Relaxed surfaces of HfGeCl6 (R3)

Miller indices refer to the conventional cell with roughly a = 6.6 Å, c = 18.2 Å. A slab's termination, or an adsorbate's site, needn't be the most stable one. Unless it was free, the lattice is the bulk crystal's, which may come from another functional.

A (0001) slab (18 Cl, 3 Ge and 3 Hf atoms), relaxed in r2SCAN with the first 8 atoms held:
24
Lattice="6.6273 0 0 -3.3137 5.7395 0 0 0 29.8825" pbc="T T F"
Cl 1.041 2.098 13.527
Cl -2.017 3.788 13.527
Cl 0.976 5.592 13.527
Hf 0 3.826 14.878
Ge 0 0 14.95
Cl -0.834 1.997 16.356
Cl 2.002 4.019 16.356
Cl -1.168 5.464 16.356
Cl 4.621 0.136 7.503
Cl 1.122 1.67 7.503
Cl 4.199 3.933 7.503
Hf 0 0 8.946
Ge 3.314 1.913 8.918
Cl 2.015 0.031 10.333
Cl 5.593 1.73 10.333
Cl 2.333 3.979 10.333
Cl 4.396 0.208 19.55
Cl 1.296 1.828 19.55
Cl 4.249 3.703 19.55
Hf 3.314 1.913 20.878
Ge 0 3.826 20.97
Cl 2.523 0.068 22.381
Cl 5.307 2.151 22.381
Cl 2.111 3.52 22.381

A (2-1-19) slab (42 Cl, 7 Ge and 7 Hf atoms), relaxed in r2SCAN with the first 24 atoms held:
56
Lattice="11.4789 0 0 -1.9132 11.6253 0 0 0 28.8715" pbc="T T F"
Cl 5.932 10.962 12.579
Cl 1.766 5.785 12.748
Ge 1.913 8.522 12.743
Cl 1.637 11.086 12.654
Cl 9.751 5.841 12.782
Hf 5.739 8.485 12.805
Cl -1.83 11.371 12.827
Cl 5.702 6.059 12.914
Cl 2.106 2.171 14.297
Cl 9.29 2.294 14.372
Cl 5.823 2.579 14.545
Cl 7.505 8.619 14.466
Cl 4.011 8.675 14.5
Hf 0 11.318 14.522
Ge 7.653 11.356 14.461
Cl -0.038 8.893 14.632
Cl 7.845 5.004 16.015
Cl 3.55 5.128 16.09
Hf 7.653 2.526 16.24
Ge 3.826 2.564 16.179
Cl -1.728 11.508 16.218
Cl 1.766 11.452 16.184
Cl 0.083 5.413 16.262
Cl 7.615 0.101 16.35
Cl 7.364 2.919 7.287
Cl 3.854 3.434 7.393
Cl 5.289 0.596 8.972
Hf 5.759 2.881 8.955
Ge 2.041 3.117 9.1
Cl 1.672 5.469 9.168
Cl 5.861 5.484 9.176
Cl 9.67 5.683 9.385
Cl 3.731 3.162 10.708
Cl 0.231 8.109 10.819
Cl 7.201 2.892 10.891
Ge 7.505 5.659 10.948
Cl 7.357 8.224 10.923
Cl 0.073 3.24 11.14
Hf -0.049 5.648 11.126
Cl 3.907 8.546 11.113
Cl 2.15 7.862 17.626
Cl 9.105 7.972 17.838
Cl 5.896 2.71 17.919
Cl 9.353 2.665 17.95
Hf 1.825 5.425 17.88
Ge 9.353 5.441 18.032
Cl 5.638 8.088 18.062
Cl 1.99 3.028 18.209
Cl 3.716 5.712 19.643
Ge 3.877 8.092 19.587
Cl 7.526 10.56 19.599
Cl 0.239 5.668 19.673
Cl 7.544 5.663 19.676
Hf 7.66 8.249 19.851
Cl 5.799 8.001 21.426
Cl 9.35 8.147 21.43

A (11-26) slab (30 Cl, 5 Ge and 5 Hf atoms), relaxed in r2SCAN with the first 20 atoms held:
40
Lattice="9.7409 0 0 -4.509 10.5562 0 0 0 28.7144" pbc="T T F"
Cl 2.671 7.423 11.959
Hf 6.659 2.844 12.086
Ge 5.2 6.382 12.14
Cl -3.454 8.717 12.297
Cl -0.731 2.068 12.394
Cl 7.422 5.16 12.618
Cl 1.343 4.895 13.973
Cl -0.074 8.089 14.017
Cl 2.671 1.182 14.188
Hf 2.15 7.159 14.316
Ge 5.2 0.141 14.369
Cl 6.287 2.476 14.526
Cl 4.501 6.383 14.623
Cl 2.913 9.475 14.848
Cl -0.074 1.848 16.246
Cl -3.166 9.21 16.202
Cl -1.838 5.497 16.418
Hf 2.15 0.918 16.545
Ge 0.691 4.456 16.598
Cl 1.778 6.791 16.756
Cl -2.717 9.715 7.605
Cl 5.71 6.987 9.459
Cl 7.182 3.037 9.746
Hf -2.86 9.064 9.846
Cl 4.436 10.298 9.804
Ge 0.036 1.878 10.063
Cl -0.709 8.261 10.133
Cl 2.21 0.856 10.66
Cl 5.874 0.563 11.773
Cl 4.433 3.744 11.788
Cl 4.482 0.09 16.842
Cl 2.938 3.201 17.069
Cl 5.181 6.216 18.251
Cl 6.564 2.919 18.469
Ge 6.022 8.654 18.587
Hf 7.32 5.08 18.803
Cl 1.803 0.535 18.948
Cl -1.666 7.741 19.015
Cl 0.002 4.556 19.074
Cl 7.016 5.237 21.12

A (2-1-13) slab (24 Cl, 4 Ge and 4 Hf atoms), relaxed in r2SCAN with the first 10 atoms held:
32
Lattice="7.1389 0 0 3.0762 11.059 0 0 0 27.0097" pbc="T T F"
Ge 4.136 2.821 12.104
Hf 6.126 10.211 12.139
Cl 8.251 9.42 13.181
Cl 6.393 2.48 13.307
Cl 7.477 5.777 13.6
Cl 4.965 8.701 13.645
Cl 2.856 0.999 13.702
Cl 4.059 4.868 13.926
Hf 6.126 4.253 15.042
Ge 7.212 7.923 15.008
Cl 3.747 3.146 7.463
Cl 8.792 5.985 7.801
Cl 5.126 6.409 7.881
Hf 3.38 4.886 8.941
Ge 4.463 8.413 9.131
Cl 5.351 4.21 10.422
Cl 6.517 8.354 10.398
Cl 1.999 3.769 10.57
Cl 3.328 7.031 10.612
Cl 4.409 0.651 10.698
Cl 4.104 10.685 10.948
Cl 1.043 3.419 16.063
Cl 2.309 7.642 16.298
Cl 0.006 0.022 16.455
Cl 4.937 2.678 16.631
Cl 5.886 6.06 16.617
Cl 6.976 9.897 16.679
Ge 6.871 1.821 17.863
Hf 8.965 9.274 18.093
Cl 3.937 9.033 19.076
Cl 5.381 0.349 19.302
Cl 7.753 7.901 19.5
